Relaxed point defects in MgZn3Te4 (I-42m)

Each is one defect in a periodic cell, named by the atoms that it adds and removes. Nearby atoms may have rearranged, and its site needn't be the most stable one. Unless it was free, the lattice is the bulk crystal's, which may come from another functional.

One Te vacancy (Mg6Te23Zn18, charge +2), relaxed in r2SCAN:
47
Lattice="3.1051 -9.3152 -6.1889 3.1051 9.3152 -6.1889 9.3152 -3.1051 6.1889" pbc="T T T"
Zn 6.238 -3.125 -9.34
Zn 9.693 -0.406 -8.893
Zn 5.819 3.469 -8.91
Te 4.678 -4.68 -7.827
Te 7.677 -1.524 -7.762
Te 4.695 1.458 -7.781
Zn 6.566 -5.854 -6.565
Mg 3.127 -3.056 -6.201
Zn 6.241 0.037 -6.154
Mg 9.307 3.095 -6.166
Mg 9.297 -3.138 -6.14
Zn 12.39 -0.025 -6.149
Zn 6.194 6.182 -6.149
Te 13.904 -4.716 -4.56
Te 4.715 -1.465 -4.616
Te 10.896 -1.495 -4.586
Te 7.728 1.499 -4.586
Te 4.723 4.68 -4.597
Te 7.677 -4.757 -4.535
Zn 3.085 0.027 -3.152
Zn 9.39 -6.25 -3.118
Zn 12.364 -3.102 -3.115
Zn 6.19 -3.043 -3.118
Zn 9.311 0.002 -3.074
Zn 6.264 3.113 -3.1
Zn 9.321 6.19 -3.103
Te 10.79 -10.749 -1.624
Te 7.849 -7.787 -1.575
Te 4.635 -4.574 -1.577
Te 10.803 -4.61 -1.604
Te 1.671 -1.631 -1.622
Te 7.815 -1.617 -1.6
Te 4.635 1.572 -1.634
Te 10.826 1.615 -1.598
Te 7.822 4.62 -1.574
Mg 12.084 5.877 -0.369
Zn 9.292 -3.127 -0.022
Mg 6.254 0.014 -0.007
Mg 12.395 -0.01 0.004
Zn 9.324 3.102 -0.01
Te 10.803 -7.789 1.542
Te 7.816 -4.603 1.593
Te 4.634 -1.626 1.552
Te 10.789 -1.628 1.559
Te 7.85 1.6 1.571
Zn 9.34 -0.022 3.036
Zn 9.303 -6.206 3.075

One Te vacancy (Mg6Te23Zn18, charge -2), relaxed in r2SCAN:
47
Lattice="3.1051 -9.3152 -6.1889 3.1051 9.3152 -6.1889 9.3152 -3.1051 6.1889" pbc="T T T"
Zn 6.182 -3.045 -9.322
Zn 8.664 0.715 -9.077
Zn 6.92 2.438 -9.083
Te 4.719 -4.702 -7.859
Te 7.709 -1.513 -7.762
Te 4.714 1.48 -7.745
Zn 5.464 -6.916 -6.201
Zn 6.159 -0.089 -6.174
Mg 3.134 3.129 -6.183
Mg 3.556 -8.828 -6.143
Mg 9.193 -3.22 -6.13
Te 7.483 -4.943 -4.711
Te 14.114 -4.5 -4.717
Te 4.676 -1.588 -4.604
Te 10.904 -1.546 -4.619
Te 7.717 1.479 -4.624
Te 4.747 4.753 -4.61
Zn 9.225 -6.192 -3.159
Zn 6.235 -3.226 -3.143
Zn 12.483 -3.127 -3.121
Zn 3.139 -0.032 -3.101
Zn 9.319 -0.02 -3.099
Zn 6.212 3.086 -3.095
Te 10.848 -10.778 -1.618
Te 7.83 -7.818 -1.564
Te 4.621 -4.613 -1.551
Te 10.82 -4.635 -1.649
Te 1.61 -1.576 -1.569
Te 7.804 -1.643 -1.619
Te 4.585 1.614 -1.631
Te 10.846 1.62 -1.617
Te 7.823 4.657 -1.617
Zn 9.38 -9.293 0.031
Mg 12.375 -6.315 -0.039
Mg 6.278 -6.168 0.03
Zn 9.347 -3.116 -0.03
Zn 3.185 -3.014 0.026
Mg 6.173 0.005 -0.043
Zn 9.43 3.241 -0.033
Te 7.833 1.702 1.487
Te 7.864 -4.567 1.638
Te 10.817 -1.596 1.575
Te 10.974 -7.988 1.674
Te 4.49 -1.408 1.65
Zn 6.155 -2.967 3.044
Zn 9.279 0.085 3.039
Zn 9.446 -6.272 3.05

One Te vacancy (Mg6Te23Zn18, charge -1, atomic moments summing to 0.5 μB), relaxed in r2SCAN:
47
Lattice="3.1051 -9.3152 -6.1889 3.1051 9.3152 -6.1889 9.3152 -3.1051 6.1889" pbc="T T T"
Zn 6.215 -3.062 -9.301
Zn 8.712 0.588 -9.291
Zn 6.845 2.445 -9.274
Te 4.688 -4.708 -7.831
Te 7.696 -1.472 -7.775
Te 4.75 1.465 -7.794
Zn 5.831 -6.565 -6.202
Mg 9.222 -3.171 -6.179
Zn 6.155 -0.065 -6.158
Mg 3.152 3.108 -6.217
Mg 3.575 -8.828 -6.01
Te 7.522 -4.886 -4.695
Te 14.1 -4.545 -4.689
Te 4.671 -1.576 -4.598
Te 10.894 -1.535 -4.624
Te 7.698 1.476 -4.595
Te 4.735 4.726 -4.605
Zn 9.243 -6.212 -3.139
Zn 6.195 -3.21 -3.106
Zn 12.465 -3.128 -3.137
Zn 3.109 -0.041 -3.111
Zn 9.314 -0.022 -3.092
Zn 6.208 3.096 -3.091
Te 10.804 -4.626 -1.652
Te 10.885 -10.783 -1.553
Te 7.757 -7.818 -1.617
Te 4.59 -4.688 -1.604
Te 7.789 -1.646 -1.613
Te 4.583 1.577 -1.612
Te 10.842 1.611 -1.61
Te 7.823 4.635 -1.602
Te 1.611 -1.543 -1.518
Zn 9.334 -9.279 0.012
Mg 12.343 -6.286 -0.015
Mg 6.247 -6.18 0.042
Zn 3.172 -3.062 0.018
Zn 9.325 -3.122 -0.028
Mg 6.181 -0.023 0.003
Zn 9.42 3.207 -0.018
Te 7.835 1.677 1.515
Te 7.845 -4.568 1.641
Te 10.823 -1.604 1.557
Te 10.937 -7.975 1.669
Te 4.467 -1.439 1.668
Zn 9.283 0.042 3.037
Zn 9.42 -6.243 3.086
Zn 6.177 -2.989 3.094

One Te vacancy (Mg6Te23Zn18, charge -3, atomic moments summing to 0.5 μB), loosely relaxed in r2SCAN:
47
Lattice="3.1051 -9.3152 -6.1889 3.1051 9.3152 -6.1889 9.3152 -3.1051 6.1889" pbc="T T T"
Zn 6.753 2.215 -9.592
Zn 6.159 -3.052 -9.285
Te 4.735 -4.709 -7.813
Te 7.719 -1.52 -7.763
Te 4.707 1.464 -7.734
Zn 6.156 -0.101 -6.184
Mg 3.132 3.115 -6.19
Zn 5.612 -6.942 -6.06
Mg 9.191 -3.215 -6.14
Mg 3.524 -8.637 -5.872
Te 7.524 -4.932 -4.676
Te 14.073 -4.519 -4.686
Te 7.738 1.477 -4.659
Te 4.678 -1.582 -4.581
Te 10.918 -1.561 -4.62
Te 4.736 4.756 -4.62
Zn 9.251 -6.207 -3.129
Zn 6.205 -3.25 -3.101
Zn 12.468 -3.133 -3.07
Zn 3.144 -0.026 -3.059
Zn 9.338 -0.014 -3.138
Zn 6.242 3.091 -3.145
Zn 5.619 -8.584 -3.036
Te 4.552 -4.722 -1.661
Te 4.65 1.628 -1.65
Te 10.862 -10.778 -1.576
Te 7.849 -7.827 -1.56
Te 10.808 -4.635 -1.612
Te 7.819 -1.637 -1.635
Te 10.842 1.629 -1.619
Te 7.83 4.657 -1.619
Te 1.574 -1.474 -1.48
Zn 3.199 -3.064 -0.056
Mg 12.38 -6.313 -0.016
Mg 6.254 -6.16 -0.036
Zn 9.339 -3.092 -0.011
Mg 6.187 -0.007 -0.043
Zn 9.415 3.225 -0.017
Zn 9.386 -9.26 0.052
Te 7.839 1.676 1.509
Te 7.826 -4.558 1.611
Te 10.818 -1.588 1.595
Te 4.516 -1.474 1.608
Te 10.903 -7.893 1.708
Zn 6.175 -2.959 3.049
Zn 9.435 -6.158 3.097
Zn 9.297 0.085 3.09

One Mg vacancy (Mg5Te24Zn18, charge -2), relaxed in r2SCAN:
47
Lattice="3.1051 -9.3152 -6.1889 3.1051 9.3152 -6.1889 9.3152 -3.1051 6.1889" pbc="T T T"
Zn 6.11 -3.063 -9.345
Te 4.716 -4.73 -7.787
Te 7.703 -1.502 -7.804
Te 4.719 1.503 -7.792
Mg 9.315 -3.097 -6.203
Zn 6.204 -0.009 -6.207
Mg 3.108 3.1 -6.188
Zn 6.142 -6.285 -6.125
Te 4.593 -7.832 -4.729
Te 14.037 -4.601 -4.715
Te 7.703 -4.727 -4.606
Te 4.707 -1.51 -4.595
Te 10.94 -1.504 -4.601
Te 7.709 1.501 -4.598
Te 4.712 4.726 -4.602
Zn 6.149 -9.242 -3.178
Zn 3.197 -6.276 -3.176
Zn 12.503 -3.185 -3.161
Zn 9.315 -6.228 -3.086
Zn 6.214 -3.12 -3.09
Zn 9.348 0.001 -3.093
Zn 6.199 3.12 -3.081
Zn 3.041 -0.09 -3.039
Te 7.807 -7.832 -1.594
Te 4.593 -4.607 -1.599
Te 10.828 -4.602 -1.6
Te 7.825 -1.603 -1.583
Te 4.589 1.601 -1.6
Te 10.82 1.62 -1.583
Te 7.833 4.605 -1.588
Te 10.919 -10.926 -1.471
Te 1.502 -1.495 -1.477
Zn 9.383 -9.368 -0.068
Zn 3.049 -3.036 -0.069
Mg 6.228 -6.191 0.001
Mg 12.421 -6.241 -0.007
Zn 9.333 -3.109 0.026
Mg 6.194 0.011 0.008
Zn 9.375 3.166 0.082
Te 10.814 -7.825 1.6
Te 7.824 -4.596 1.615
Te 4.598 -1.608 1.592
Te 10.815 -1.6 1.612
Te 7.826 1.603 1.596
Zn 9.415 -6.161 3.161
Zn 6.26 -3.007 3.156
Zn 9.226 -0.06 3.175

One Mg vacancy (Mg5Te24Zn18, charge -1, atomic moments summing to 0.6 μB), relaxed in r2SCAN:
47
Lattice="3.1051 -9.3152 -6.1889 3.1051 9.3152 -6.1889 9.3152 -3.1051 6.1889" pbc="T T T"
Zn 6.113 -3.043 -9.353
Te 4.727 -4.712 -7.792
Te 7.692 -1.497 -7.802
Te 4.719 1.497 -7.794
Mg 9.305 -3.1 -6.2
Zn 6.194 -0.005 -6.195
Zn 12.465 -0.05 -6.185
Mg 3.114 3.109 -6.201
Zn 6.145 -6.275 -6.123
Te 14.039 -4.583 -4.751
Te 4.588 -7.831 -4.75
Te 7.699 -4.73 -4.602
Te 4.707 -1.51 -4.588
Te 10.932 -1.518 -4.587
Te 7.703 1.496 -4.598
Te 4.706 4.729 -4.597
Zn 6.133 -9.242 -3.166
Zn 3.195 -6.293 -3.156
Zn 12.508 -3.195 -3.15
Zn 9.316 -6.226 -3.086
Zn 6.214 -3.119 -3.086
Zn 9.335 0.001 -3.089
Zn 6.201 3.113 -3.081
Zn 3.064 -0.062 -3.044
Te 7.821 -7.849 -1.599
Te 4.583 -4.601 -1.601
Te 10.827 -4.603 -1.604
Te 7.822 -1.604 -1.584
Te 4.592 1.611 -1.594
Te 10.816 1.623 -1.593
Te 7.825 4.599 -1.587
Te 10.892 -10.895 -1.517
Te 1.522 -1.504 -1.502
Mg 6.216 -6.204 0.004
Mg 12.421 -6.232 -0.006
Zn 3.058 -3.053 -0.021
Zn 9.333 -3.106 0.017
Mg 6.203 0.015 0.007
Zn 9.376 3.157 0.084
Te 10.827 -7.825 1.615
Te 7.827 -4.605 1.596
Te 4.599 -1.596 1.602
Te 10.83 -1.603 1.596
Te 7.835 1.6 1.608
Zn 6.251 -3.06 3.139
Zn 9.388 -6.163 3.154
Zn 9.29 -0.052 3.157

One Zn vacancy (Mg6Te24Zn17, charge -2), relaxed in r2SCAN:
47
Lattice="3.1051 -9.3152 -6.1889 3.1051 9.3152 -6.1889 9.3152 -3.1051 6.1889" pbc="T T T"
Zn 6.211 -3.123 -9.277
Te 4.779 1.538 -7.86
Te 4.708 -4.715 -7.753
Te 7.706 -1.495 -7.784
Mg 3.165 3.034 -6.256
Mg 9.306 -3.093 -6.185
Zn 6.106 0.026 -6.234
Mg 3.181 -9.265 -6.138
Zn 6.172 -6.304 -6.141
Te 7.697 -4.707 -4.605
Te 13.924 -4.699 -4.588
Te 4.717 -1.525 -4.588
Te 10.933 -1.499 -4.602
Te 7.714 1.492 -4.64
Te 4.717 4.714 -4.624
Te 4.664 -7.642 -4.53
Zn 6.16 -9.269 -3.179
Zn 9.284 -6.204 -3.087
Zn 3.109 -0.027 -3.091
Zn 9.333 0.022 -3.117
Zn 6.23 3.099 -3.14
Zn 6.167 -3.157 -3
Zn 12.453 -3.069 -3.006
Te 4.524 -4.663 -1.68
Te 10.808 -10.803 -1.56
Te 7.784 -7.811 -1.602
Te 10.806 -4.617 -1.582
Te 1.598 -1.606 -1.584
Te 7.838 -1.592 -1.597
Te 4.625 1.612 -1.611
Te 10.83 1.612 -1.591
Te 7.821 4.601 -1.588
Mg 6.155 -6.129 -0.07
Zn 3.196 -3.147 -0.061
Zn 9.33 -9.201 0.042
Zn 9.316 -3.104 0.014
Mg 6.214 -0.004 -0.006
Zn 9.343 3.104 0.012
Mg 12.343 -6.264 0.069
Te 7.8 -4.596 1.594
Te 4.608 -1.604 1.593
Te 10.823 -1.594 1.595
Te 7.815 1.61 1.598
Te 10.843 -7.883 1.67
Zn 9.361 -6.241 3.015
Zn 6.222 -3.085 3.098
Zn 9.315 -0.007 3.118

One Zn vacancy (Mg6Te24Zn17, charge -1, atomic moments summing to 0.6 μB), relaxed in r2SCAN:
47
Lattice="3.1051 -9.3152 -6.1889 3.1051 9.3152 -6.1889 9.3152 -3.1051 6.1889" pbc="T T T"
Zn 6.215 -3.124 -9.291
Te 4.795 1.551 -7.898
Te 4.715 -4.717 -7.773
Te 7.695 -1.495 -7.788
Mg 3.175 3.023 -6.254
Zn 6.193 -6.265 -6.16
Mg 9.304 -3.095 -6.182
Zn 6.108 0.035 -6.231
Mg 3.147 -9.281 -6.145
Te 4.692 -7.658 -4.567
Te 7.701 -4.704 -4.596
Te 13.919 -4.704 -4.588
Te 4.721 -1.509 -4.589
Te 10.926 -1.504 -4.597
Te 7.704 1.495 -4.635
Te 4.723 4.707 -4.631
Zn 6.167 -9.282 -3.127
Zn 9.297 -6.206 -3.087
Zn 3.106 -0.02 -3.09
Zn 9.324 0.018 -3.114
Zn 6.22 3.102 -3.124
Zn 9.312 6.221 -3.071
Zn 6.175 -3.147 -3.001
Zn 12.454 -3.075 -3.003
Te 4.515 -4.656 -1.708
Te 10.808 -10.804 -1.574
Te 7.788 -7.801 -1.589
Te 10.803 -4.614 -1.579
Te 1.609 -1.609 -1.58
Te 7.838 -1.596 -1.592
Te 4.62 1.605 -1.605
Te 10.823 1.6 -1.585
Te 7.816 4.595 -1.583
Mg 6.135 -6.123 -0.058
Zn 9.32 -9.248 0.038
Mg 12.389 -6.246 0.047
Zn 3.199 -3.152 -0.045
Zn 9.319 -3.105 0.022
Mg 6.219 0.001 0
Zn 9.337 3.104 0.02
Te 10.821 -7.853 1.629
Te 7.802 -4.601 1.597
Te 4.603 -1.599 1.594
Te 10.827 -1.598 1.591
Te 7.817 1.612 1.599
Zn 9.34 -6.237 3.072
Zn 9.318 -0.008 3.105

One interstitial Te atom (Mg6Te25Zn18, charge -2), loosely relaxed in r2SCAN:
49
Lattice="3.1051 -9.3152 -6.1889 3.1051 9.3152 -6.1889 9.3152 -3.1051 6.1889" pbc="T T T"
Zn 6.245 -3.155 -9.362
Zn 9.345 -0.063 -9.308
Te 4.796 -4.784 -7.881
Te 7.712 -1.544 -7.817
Te 4.694 1.541 -7.79
Zn 6.2 -6.313 -6.219
Mg 9.307 -3.191 -6.239
Zn 6.214 0.018 -6.247
Zn 6.253 6.145 -6.137
Mg 9.195 3.195 -6.009
Te 4.76 -1.562 -4.687
Te 10.953 -1.576 -4.719
Te 4.696 -7.814 -4.64
Te 7.547 -4.65 -4.645
Te 13.885 -4.731 -4.589
Te 7.637 1.469 -4.553
Te 4.723 4.62 -4.626
Te 10.287 -7.337 -3.893
Zn 9.459 0.024 -3.172
Zn 3.127 -6.248 -3.142
Zn 6.197 -3.062 -3.11
Zn 12.431 -3.079 -3.113
Zn 9.356 6.149 -3.058
Zn 6.151 3.034 -3.014
Zn 3.368 -0.223 -2.913
Zn 8.759 -5.83 -2.647
Te 11.226 1.68 -2.184
Te 10.859 -10.805 -1.674
Te 7.841 -1.608 -1.701
Te 4.611 -4.622 -1.623
Te 1.668 -1.725 -1.589
Te 7.853 4.497 -1.553
Te 10.76 -4.434 -1.521
Te 7.547 -7.833 -1.364
Te 4.761 1.483 -1.408
Mg 12.517 -6.168 -0.256
Zn 9.332 -9.331 -0.081
Mg 12.224 0.038 -0.083
Mg 12.388 6.118 -0.103
Zn 9.462 -2.832 0.097
Mg 6.643 0.132 0.241
Te 9.534 0.683 0.409
Zn 8.8 3.147 0.56
Te 11.054 -7.874 1.307
Te 7.89 -4.473 1.49
Te 4.709 -1.621 1.579
Te 11.188 -1.861 1.846
Zn 9.618 -6.134 2.652
Zn 9.325 0.056 2.917

One interstitial Te atom (Mg6Te25Zn18, charge -1, atomic moments summing to 0.6 μB), loosely relaxed in r2SCAN:
49
Lattice="3.1051 -9.3152 -6.1889 3.1051 9.3152 -6.1889 9.3152 -3.1051 6.1889" pbc="T T T"
Zn 6.237 -3.127 -9.339
Zn 6.204 3.082 -9.284
Te 4.789 -4.76 -7.867
Te 7.725 -1.54 -7.812
Te 4.744 1.483 -7.733
Mg 9.271 -3.251 -6.285
Zn 6.191 -6.285 -6.195
Zn 6.228 -0.051 -6.208
Zn 6.269 6.19 -6.118
Mg 9.195 3.145 -6.026
Te 10.949 -1.682 -4.788
Te 4.687 -7.758 -4.601
Te 7.578 -4.68 -4.6
Te 4.723 -1.559 -4.627
Te 4.749 4.663 -4.595
Te 13.918 -4.636 -4.525
Te 7.644 1.434 -4.541
Te 10.434 -7.397 -4.05
Zn 9.347 -0.172 -3.289
Zn 6.232 -9.354 -3.122
Zn 6.164 -3.1 -3.077
Zn 12.408 -3.048 -3.045
Zn 3.246 -0.167 -2.952
Zn 6.16 3.026 -3.029
Zn 8.854 -5.948 -2.687
Te 11.37 1.246 -2.344
Te 10.884 -10.732 -1.687
Te 4.586 -4.623 -1.578
Te 7.828 -1.659 -1.645
Te 7.861 4.53 -1.62
Te 10.765 -4.502 -1.515
Te 1.627 -1.666 -1.511
Te 4.693 1.512 -1.463
Te 7.599 -7.85 -1.378
Mg 12.507 -6.199 -0.179
Zn 9.357 -9.337 -0.037
Mg 12.366 -0.032 0.024
Zn 9.379 -2.981 0.092
Mg 6.585 0.148 0.121
Te 9.716 0.982 0.145
Zn 8.886 3.354 0.504
Te 10.986 -7.819 1.418
Te 7.818 -4.525 1.575
Te 4.708 -1.559 1.562
Te 11.024 -1.815 1.778
Zn 9.391 0.135 2.812
Zn 9.527 -6.054 2.856
Zn 6.235 -3.058 3.141
Mg 9.256 -3.092 6.13

One interstitial Mg atom (Mg7Te24Zn18, charge +2), relaxed in r2SCAN:
49
Lattice="3.1051 -9.3152 -6.1889 3.1051 9.3152 -6.1889 9.3152 -3.1051 6.1889" pbc="T T T"
Mg 6.202 0.022 -12.36
Zn 6.211 -3.105 -9.277
Zn 9.297 -0.013 -9.289
Zn 6.224 3.082 -9.277
Te 4.717 -4.695 -7.775
Te 7.715 -1.514 -7.793
Te 4.745 1.455 -7.804
Zn 6.172 -6.21 -6.178
Mg 9.329 -3.09 -6.213
Zn 6.261 -0.008 -6.214
Zn 12.416 0.006 -6.181
Mg 3.278 3.102 -6.2
Zn 6.22 6.207 -6.173
Te 4.72 -7.709 -4.592
Te 7.709 -4.702 -4.629
Te 13.931 -4.713 -4.586
Te 4.712 -1.48 -4.637
Te 10.934 -1.509 -4.604
Te 7.698 1.509 -4.604
Te 4.733 4.74 -4.575
Zn 6.063 -3.225 -3.224
Zn 9.313 -0.002 -3.203
Zn 12.43 -3.103 -3.113
Zn 6.236 3.13 -3.114
Zn 9.316 6.211 -3.08
Zn 9.165 -6.115 -2.976
Zn 3.238 -0.099 -2.976
Te 10.799 -10.818 -1.581
Te 7.804 -7.846 -1.589
Te 4.588 -4.614 -1.577
Te 10.821 -4.602 -1.612
Te 1.615 -1.591 -1.562
Te 7.765 -1.617 -1.612
Te 10.865 1.615 -1.615
Te 4.592 1.671 -1.615
Te 7.825 4.603 -1.597
Mg 6.214 -6.226 -0.012
Mg 12.403 -6.221 -0.008
Zn 9.306 -3.192 -0.004
Mg 6.043 0.005 0.001
Mg 9.315 0.006 -0.009
Zn 9.333 3.198 -0.001
Te 10.83 -7.842 1.592
Te 7.8 -4.607 1.597
Te 4.586 -1.634 1.623
Te 10.847 -1.616 1.597
Te 7.783 1.618 1.597
Zn 9.467 -6.099 2.967
Zn 9.315 -0.002 3.205

Te in place of one Mg atom (Mg5Te25Zn18, charge +2), loosely relaxed in r2SCAN:
48
Lattice="3.1051 -9.3152 -6.1889 3.1051 9.3152 -6.1889 9.3152 -3.1051 6.1889" pbc="T T T"
Zn 6.287 -3.152 -9.233
Zn 9.365 -0.077 -9.215
Zn 6.119 3.148 -9.226
Te 4.706 -4.692 -7.771
Te 7.698 -1.491 -7.768
Te 4.709 1.487 -7.773
Zn 6.281 -6.151 -6.264
Mg 9.29 -3.12 -6.186
Zn 6.21 0.009 -6.172
Mg 9.304 3.104 -6.184
Zn 12.342 0.053 -6.117
Zn 6.275 6.135 -6.099
Te 7.691 -4.722 -4.572
Te 4.72 -1.498 -4.598
Te 10.893 -1.502 -4.604
Te 7.705 1.498 -4.602
Te 4.711 4.689 -4.59
Te 4.818 -7.592 -4.497
Te 13.791 -4.836 -4.489
Zn 3.168 0.07 -3.152
Zn 9.266 6.144 -3.152
Zn 9.32 -6.202 -3.096
Zn 6.211 -3.091 -3.091
Zn 9.287 -0.009 -3.108
Zn 6.22 3.085 -3.102
Zn 12.349 3.053 -3.138
Zn 12.351 -3.029 -3.04
Te 10.689 -10.659 -1.714
Te 1.753 -1.742 -1.69
Te 7.816 -7.803 -1.603
Te 4.603 -4.604 -1.608
Te 10.795 -4.593 -1.592
Te 7.812 -1.606 -1.598
Te 4.622 1.605 -1.59
Te 10.807 1.58 -1.607
Te 7.795 4.611 -1.602
Zn 9.258 3.048 -0.098
Mg 12.415 -6.173 -0.005
Zn 9.292 -3.093 -0.013
Mg 6.236 0.006 -0.013
Mg 12.415 -0.005 -0.006
Te 10.813 -7.803 1.577
Te 7.824 -4.599 1.585
Te 4.615 -1.591 1.585
Te 10.809 -1.622 1.579
Te 7.825 1.621 1.598
Zn 9.408 0.05 3.027
Te 9.307 -3.112 6.174

Te in place of one Mg atom (Mg5Te25Zn18, charge +1, atomic moments summing to 0.6 μB), loosely relaxed in r2SCAN:
48
Lattice="3.1051 -9.3152 -6.1889 3.1051 9.3152 -6.1889 9.3152 -3.1051 6.1889" pbc="T T T"
Zn 6.212 3.096 -9.282
Zn 6.309 -3.155 -9.203
Te 4.725 -4.698 -7.752
Te 7.732 -1.47 -7.774
Te 4.73 1.514 -7.763
Zn 6.216 -6.206 -6.177
Mg 3.109 -3.072 -6.19
Mg 9.312 -3.098 -6.185
Zn 6.234 0.018 -6.179
Mg 3.105 3.11 -6.19
Zn 12.338 0.098 -6.118
Zn 6.289 6.126 -6.127
Te 4.731 -7.686 -4.584
Te 7.707 -4.706 -4.595
Te 4.747 -1.49 -4.609
Te 10.911 -1.483 -4.586
Te 7.724 1.51 -4.587
Te 4.726 4.694 -4.587
Te 13.758 -4.876 -4.391
Zn 6.214 -9.304 -3.101
Zn 9.308 -6.189 -3.092
Zn 6.227 -3.102 -3.093
Zn 9.308 0.008 -3.08
Zn 3.198 0.073 -3.144
Zn 6.236 3.099 -3.085
Zn 12.428 3.068 -3.122
Zn 9.272 6.214 -3.126
Zn 12.37 -3.019 -3.01
Te 10.648 -10.578 -1.729
Te 1.837 -1.764 -1.727
Te 7.791 -7.778 -1.601
Te 4.634 -4.624 -1.608
Te 10.794 -4.589 -1.576
Te 7.819 -1.604 -1.589
Te 4.621 1.636 -1.578
Te 10.823 1.62 -1.588
Te 7.825 4.622 -1.584
Te 12.064 5.863 -0.348
Mg 6.222 -6.186 0.029
Zn 9.298 -3.096 0.01
Mg 6.203 -0.012 -0.018
Zn 9.257 3.056 -0.027
Te 10.837 -7.819 1.58
Te 7.832 -4.581 1.631
Te 4.586 -1.595 1.577
Te 10.819 -1.604 1.596
Te 7.781 1.601 1.595
Zn 9.396 0.078 3.045

Mg in place of one Te atom (Mg7Te23Zn18, charge +2), relaxed in r2SCAN:
48
Lattice="3.1051 -9.3152 -6.1889 3.1051 9.3152 -6.1889 9.3152 -3.1051 6.1889" pbc="T T T"
Zn 6.222 -3.128 -9.322
Zn 9.436 -0.225 -9.161
Zn 5.958 3.225 -9.171
Te 4.677 -4.7 -7.814
Te 7.667 -1.509 -7.779
Te 4.69 1.463 -7.774
Zn 6.365 -6.064 -6.451
Mg 3.114 -3.069 -6.206
Mg 9.321 -3.101 -6.213
Zn 6.225 0.025 -6.159
Zn 12.421 -0.054 -6.133
Mg 9.314 3.109 -6.119
Zn 6.152 6.218 -6.133
Te 7.669 -4.746 -4.566
Te 13.947 -4.683 -4.583
Te 4.707 -1.481 -4.608
Te 10.896 -1.508 -4.587
Te 7.714 1.49 -4.577
Te 4.717 4.68 -4.59
Mg 5.528 -6.877 -3.763
Zn 9.388 -6.241 -3.098
Zn 12.395 -3.119 -3.107
Zn 6.182 -3.039 -3.083
Zn 3.087 0.005 -3.125
Zn 9.312 -0.002 -3.078
Zn 6.234 3.101 -3.091
Zn 12.398 3.129 -3.057
Zn 9.324 6.186 -3.077
Te 10.815 -10.783 -1.586
Te 7.798 -7.805 -1.603
Te 4.6 -4.633 -1.611
Te 10.796 -4.6 -1.596
Te 1.639 -1.594 -1.577
Te 7.817 -1.616 -1.591
Te 4.626 1.561 -1.618
Te 10.814 1.612 -1.592
Te 7.819 4.602 -1.583
Mg 12.376 6.174 -0.063
Zn 9.302 -3.105 0.001
Mg 6.255 0.014 0.001
Mg 12.4 0.002 -0.002
Zn 9.352 3.133 -0.005
Te 10.785 -7.77 1.558
Te 7.828 -4.59 1.607
Te 4.632 -1.624 1.561
Te 10.806 -1.62 1.579
Te 7.857 1.618 1.577
Zn 9.321 -0.027 3.055

Mg in place of one Te atom (Mg7Te23Zn18, charge +4), loosely relaxed in r2SCAN:
48
Lattice="3.1051 -9.3152 -6.1889 3.1051 9.3152 -6.1889 9.3152 -3.1051 6.1889" pbc="T T T"
Zn 6.187 -3.161 -9.414
Zn 9.665 -0.521 -8.922
Zn 5.675 3.437 -8.918
Te 4.614 -4.692 -7.907
Te 7.62 -1.558 -7.815
Te 4.665 1.396 -7.8
Zn 6.53 -5.87 -6.767
Mg 9.375 -3.081 -6.303
Zn 6.223 0.003 -6.176
Zn 12.537 -0.247 -5.999
Mg 9.281 3.081 -5.979
Zn 5.958 6.331 -6.012
Te 7.666 -4.736 -4.677
Te 4.66 -1.486 -4.684
Te 13.887 -4.731 -4.621
Te 10.844 -1.542 -4.57
Te 7.684 1.424 -4.575
Te 4.671 4.61 -4.621
Zn 9.458 -6.27 -3.168
Zn 12.358 -3.164 -3.151
Zn 6.149 -2.944 -3.154
Zn 3.049 0.007 -3.217
Zn 6.23 3.066 -3.137
Zn 12.352 3.057 -3.1
Zn 9.281 6.122 -3.123
Mg 6.174 -6.228 -3.038
Zn 9.285 -0.017 -3.048
Te 10.738 -10.765 -1.696
Te 1.647 -1.659 -1.687
Te 4.599 1.52 -1.699
Te 7.802 -7.821 -1.591
Te 4.585 -4.614 -1.591
Te 10.765 -4.624 -1.635
Te 7.788 -1.65 -1.612
Te 10.797 1.574 -1.606
Te 7.8 4.547 -1.624
Mg 12.04 5.85 -0.454
Mg 12.407 -6.188 -0.075
Mg 6.219 0 -0.065
Zn 9.275 -3.14 -0.048
Mg 12.355 -0.067 -0.037
Zn 9.314 3.073 -0.034
Te 10.77 -7.78 1.515
Te 4.639 -1.662 1.513
Te 10.754 -1.654 1.528
Te 7.819 1.565 1.507
Te 7.839 -4.602 1.601
Zn 9.306 -0.045 2.968

Mg in place of one Te atom (Mg7Te23Zn18, charge -2), relaxed in r2SCAN:
48
Lattice="3.1051 -9.3152 -6.1889 3.1051 9.3152 -6.1889 9.3152 -3.1051 6.1889" pbc="T T T"
Zn 5.751 2.356 -9.899
Zn 6.2 -3.008 -9.368
Te 4.706 -4.628 -7.93
Te 7.728 -1.55 -7.763
Te 4.579 1.42 -7.649
Zn 5.535 -6.922 -6.684
Zn 6.208 -0.074 -6.194
Mg 9.21 -3.21 -6.133
Mg 3.638 -8.611 -5.669
Te 14.058 -4.499 -4.685
Te 7.76 1.482 -4.656
Te 7.542 -4.921 -4.602
Te 4.73 -1.593 -4.601
Te 10.915 -1.551 -4.599
Te 4.747 4.736 -4.644
Mg 5.293 -6.822 -4.029
Zn 5.941 -9.227 -3.388
Zn 6.279 3.12 -3.171
Zn 9.241 -6.276 -3.052
Zn 12.408 -3.183 -3.064
Zn 3.137 -0.079 -3.112
Zn 9.355 0.006 -3.108
Zn 6.252 -3.18 -3.046
Te 4.621 -4.78 -1.716
Te 4.693 1.585 -1.738
Te 7.828 -7.943 -1.583
Te 10.776 -4.667 -1.584
Te 7.848 -1.605 -1.595
Te 10.822 1.653 -1.571
Te 7.826 4.638 -1.585
Te 10.924 -10.802 -1.481
Te 1.622 -1.46 -1.421
Zn 3.19 -3.144 -0.09
Mg 12.405 -6.298 -0.012
Mg 6.307 -6.22 -0.046
Zn 9.33 -3.112 0.018
Mg 6.191 0.005 -0.025
Zn 9.39 3.22 0.037
Zn 9.385 -9.257 0.059
Mg 12.369 0.016 0.057
Te 7.809 1.667 1.537
Te 7.808 -4.57 1.628
Te 4.64 -1.644 1.57
Te 10.783 -1.613 1.635
Te 10.759 -7.714 1.714
Zn 9.236 0.051 3.095
Zn 9.354 -6.055 3.212
Zn 6.259 -3.007 3.161
